Relaxed structures: Fm-3m TaC(100) on P4/nmm LaCuOS(001)

8 cells of TaC(100) on 5 of LaCuOS(001), with [010] along [120]; the film is strained by −0.5% and −0.5% in the plane and +0.4% along its normal. The learned potential PET-MAD placed the film on the substrate, for up to three pairs of terminations. DFT then relaxed up to 6 Å on each side of the interface, with the rest of the substrate held and the rest of the film rigid, and the same atoms of each slab alone.

The interface (48 C, 30 Cu, 30 La, 30 O, 30 S and 48 Ta atoms), relaxed in r2SCAN+rVV10:
216
Lattice="3.9645 7.929 0 -7.929 3.9645 0 0 0 51.2" pbc="T T F"
Cu -3.971 3.955 6.611
Cu -0.006 3.955 6.611
Cu -3.971 7.919 6.611
Cu -0.006 7.919 6.611
Cu 3.958 7.919 6.611
S 0.002 1.972 7.395
S -3.963 5.936 7.395
S 0.002 5.936 7.395
S -3.963 9.901 7.395
S 0.002 9.901 7.395
La -5.944 3.966 9.147
La -1.98 3.966 9.147
La -5.944 7.93 9.147
La -1.98 7.93 9.147
La 1.984 7.93 9.147
O -1.981 1.983 10.404
O -7.927 3.965 10.386
O -3.962 3.965 10.386
O 0.003 3.965 10.386
O -5.945 5.948 10.404
O -1.981 5.948 10.404
O 1.984 5.948 10.404
O -3.962 7.929 10.386
O 0.003 7.929 10.386
O -1.981 9.912 10.404
La -3.963 1.982 11.665
La 0.002 1.982 11.665
La -3.963 5.947 11.665
La 0.002 5.947 11.665
La -3.963 9.911 11.665
S -5.947 3.965 13.258
S -1.982 3.965 13.258
S 1.982 3.965 13.258
S -1.982 7.929 13.258
S 1.982 7.929 13.258
Cu 0 0 14.606
Cu -1.982 1.982 14.606
Cu -3.965 3.965 14.606
Cu 0 3.965 14.606
Cu -5.947 5.947 14.606
Cu -1.982 5.947 14.606
Cu 1.982 5.947 14.606
Cu -3.965 7.929 14.606
Cu 0 7.929 14.606
Cu -1.982 9.911 14.606
S -3.964 1.982 15.954
S 0 1.982 15.954
S -3.965 5.947 15.954
S 0 5.947 15.954
S -3.965 9.911 15.954
La -5.947 3.965 17.572
La -1.982 3.965 17.572
La 1.982 3.965 17.572
La -1.982 7.929 17.572
La 1.982 7.929 17.572
O 0 0 18.838
O -1.982 1.982 18.838
O -3.965 3.965 18.838
O 0 3.965 18.838
O -5.947 5.947 18.838
O -1.982 5.947 18.838
O 1.982 5.947 18.838
O -3.965 7.929 18.838
O 0 7.929 18.838
O -1.982 9.911 18.838
La -3.964 1.982 20.104
La 0 1.982 20.104
La -3.965 5.947 20.104
La 0 5.947 20.104
La -3.965 9.911 20.104
S -5.947 3.965 21.722
S -1.982 3.965 21.722
S 1.982 3.965 21.722
S -1.982 7.929 21.722
S 1.982 7.929 21.722
Cu 0 0 23.07
Cu -1.982 1.982 23.07
Cu -3.965 3.965 23.07
Cu 0 3.965 23.07
Cu -5.947 5.947 23.07
Cu -1.982 5.947 23.07
Cu 1.982 5.947 23.07
Cu -3.965 7.929 23.07
Cu 0 7.929 23.07
Cu -1.982 9.911 23.07
S -3.964 1.982 24.418
S 0 1.982 24.418
S -3.965 5.947 24.418
S 0 5.947 24.418
S -3.965 9.911 24.418
La -5.936 3.961 26.017
La 1.955 3.961 26.019
La -1.947 7.942 26.038
La -1.982 3.962 26.059
La 1.964 7.938 26.063
O -3.962 7.936 27.208
O -3.955 3.969 27.321
O -0.025 3.959 27.346
O -5.968 5.931 27.279
O 1.945 5.93 27.287
O -1.952 5.958 27.309
O 3.962 7.928 27.276
O -1.946 9.934 27.299
O -1.989 1.991 27.388
O 0.016 7.943 27.366
La -3.949 5.983 28.539
La -3.98 9.89 28.515
La -3.976 2.015 28.631
La 0.026 1.961 28.568
La -0.007 5.944 28.617
S -5.95 7.666 30.123
S -1.991 8.176 30.096
S -5.977 3.931 30.309
S 2.107 7.602 30.291
S -2.337 4.372 30.561
Cu -0.016 0.292 31.433
Cu 2.069 5.552 31.375
Cu -5.459 5.875 31.43
Cu -2.046 6.416 31.419
Cu -2.494 9.888 31.465
C 0.036 0.863 33.346
C -3.916 2.799 33.322
Ta -2.872 4.723 33.327
C 2.023 4.817 33.295
C -4.914 5.8 33.32
Ta -5.87 3.816 33.419
C -0.928 3.798 33.37
C -1.932 6.794 33.35
C 1.016 7.795 33.394
C -2.918 9.745 33.37
Ta -1.959 1.818 33.513
Ta 0.975 2.879 33.524
Ta 0.047 5.811 33.52
Ta 2.965 6.817 33.497
Ta -3.93 7.778 33.479
Ta -0.899 8.756 33.527
C -2.934 4.794 35.535
Ta 0.032 0.773 35.606
C -1.938 1.83 35.587
C 1.028 2.824 35.581
Ta -3.899 2.9 35.622
C -5.9 3.812 35.561
Ta -1.026 3.859 35.644
Ta 2.061 4.869 35.634
Ta -4.827 5.749 35.574
C 0.036 5.796 35.581
Ta -1.996 6.696 35.608
C 3.018 6.787 35.595
C -3.924 7.774 35.554
C -0.949 8.767 35.587
Ta -3.006 9.803 35.592
Ta 1.098 7.734 35.667
C 0.05 0.849 37.833
Ta -1.942 1.827 37.787
C -3.929 2.808 37.84
Ta 1.036 2.831 37.765
Ta -5.902 3.813 37.776
Ta -2.929 4.8 37.788
C 2.021 4.795 37.843
C -4.923 5.797 37.818
Ta 0.04 5.795 37.783
C -1.94 6.794 37.835
Ta 3.004 6.786 37.793
Ta -3.922 7.774 37.761
Ta -0.944 8.759 37.775
C -2.922 9.755 37.826
C -0.937 3.801 37.85
C 1.018 7.786 37.861
Ta 0.042 0.838 40.065
C -1.94 1.829 40.065
Ta -3.922 2.82 40.065
C 1.033 2.82 40.065
C -5.905 3.811 40.065
Ta -0.949 3.811 40.065
C -2.931 4.802 40.065
Ta 2.025 4.802 40.065
Ta -4.913 5.794 40.065
C 0.042 5.794 40.065
Ta -1.94 6.785 40.065
C 3.016 6.785 40.065
C -3.922 7.776 40.065
Ta 1.033 7.776 40.065
C -0.949 8.767 40.065
Ta -2.931 9.758 40.065
Ta -1.94 1.83 42.24
Ta 1.033 2.821 42.24
Ta -5.905 3.812 42.24
Ta -2.931 4.803 42.24
Ta 0.042 5.794 42.24
Ta 3.016 6.786 42.24
Ta -3.922 7.777 42.24
Ta -0.949 8.768 42.24
C 0.042 0.84 42.316
C -3.922 2.822 42.316
C -0.949 3.813 42.316
C 2.024 4.804 42.316
C -4.913 5.795 42.316
C -1.94 6.786 42.316
C 1.033 7.777 42.316
C -2.931 9.76 42.316
Ta 0.047 0.843 44.378
Ta -3.918 2.825 44.378
Ta -0.945 3.817 44.378
Ta 2.029 4.808 44.378
Ta -4.909 5.799 44.378
Ta -1.936 6.79 44.378
Ta 1.038 7.781 44.378
Ta -2.927 9.763 44.378
C -1.936 1.832 44.606
C 1.038 2.823 44.606
C -5.9 3.814 44.606
C -2.927 4.806 44.606
C 0.047 5.797 44.606
C 3.02 6.788 44.606
C -3.918 7.779 44.606
C -0.944 8.77 44.606

The strained slab of Fm-3m TaC(100) alone (48 C and 48 Ta atoms), relaxed in r2SCAN+rVV10:
96
Lattice="3.9645 7.929 0 -7.929 3.9645 0 0 0 25.6" pbc="T T F"
C 0.038 0.855 7.165
C -3.916 2.831 7.165
C -0.95 3.82 7.165
C 2.031 4.813 7.165
C -4.91 5.813 7.165
C -1.944 6.801 7.165
C 1.037 7.795 7.165
C -2.933 9.767 7.165
Ta 1.035 2.834 7.349
Ta -5.903 3.825 7.322
Ta -2.93 4.816 7.348
Ta 0.043 5.807 7.322
Ta 3.016 6.799 7.348
Ta -0.947 8.78 7.349
Ta -1.939 1.843 7.368
Ta -3.921 7.79 7.368
C -1.939 1.843 9.422
C 1.035 2.834 9.418
C -5.903 3.825 9.404
C -2.93 4.816 9.418
C 0.044 5.808 9.404
C 3.016 6.799 9.418
C -3.921 7.79 9.422
C -0.948 8.781 9.418
Ta 0.113 0.814 9.476
Ta -3.99 2.872 9.476
Ta -0.915 3.897 9.475
Ta 1.956 4.854 9.476
Ta -4.945 5.736 9.476
Ta -1.869 6.761 9.476
Ta 1.002 7.718 9.476
Ta -2.897 9.844 9.475
Ta -1.936 1.844 11.619
Ta 1.033 2.835 11.621
Ta -5.905 3.823 11.625
Ta -2.927 4.818 11.62
Ta 0.042 5.806 11.625
Ta 3.02 6.8 11.62
Ta -3.918 7.79 11.618
Ta -0.949 8.782 11.621
C 0.032 0.859 11.687
C -3.908 2.828 11.686
C -0.953 3.812 11.687
C 2.039 4.81 11.686
C -4.906 5.82 11.686
C -1.95 6.806 11.687
C 1.041 7.802 11.686
C -2.936 9.759 11.686
Ta 0.044 0.852 13.913
C -1.938 1.843 13.913
Ta -3.92 2.835 13.913
C 1.035 2.835 13.913
C -5.903 3.826 13.913
Ta -0.947 3.826 13.913
C -2.929 4.817 13.913
Ta 2.026 4.817 13.913
Ta -4.912 5.808 13.913
C 0.044 5.808 13.913
Ta -1.938 6.799 13.913
C 3.017 6.799 13.913
C -3.921 7.79 13.913
Ta 1.035 7.79 13.913
C -0.947 8.781 13.913
Ta -2.929 9.773 13.913
Ta -1.938 1.844 16.088
Ta 1.035 2.835 16.088
Ta -5.903 3.826 16.088
Ta -2.929 4.818 16.088
Ta 0.044 5.809 16.088
Ta 3.017 6.8 16.088
Ta -3.921 7.791 16.088
Ta -0.947 8.782 16.088
C 0.044 0.854 16.164
C -3.921 2.836 16.164
C -0.947 3.827 16.164
C 2.026 4.818 16.164
C -4.912 5.81 16.164
C -1.938 6.801 16.164
C 1.035 7.792 16.164
C -2.929 9.774 16.164
Ta 0.049 0.858 18.225
Ta -3.916 2.84 18.225
Ta -0.943 3.831 18.225
Ta 2.031 4.822 18.225
Ta -4.907 5.813 18.225
Ta -1.934 6.804 18.225
Ta 1.04 7.795 18.225
Ta -2.925 9.778 18.225
C -1.934 1.847 18.453
C 1.04 2.838 18.453
C -5.898 3.829 18.453
C -2.925 4.82 18.453
C 0.049 5.811 18.453
C 3.022 6.802 18.453
C -3.916 7.793 18.453
C -0.943 8.785 18.453
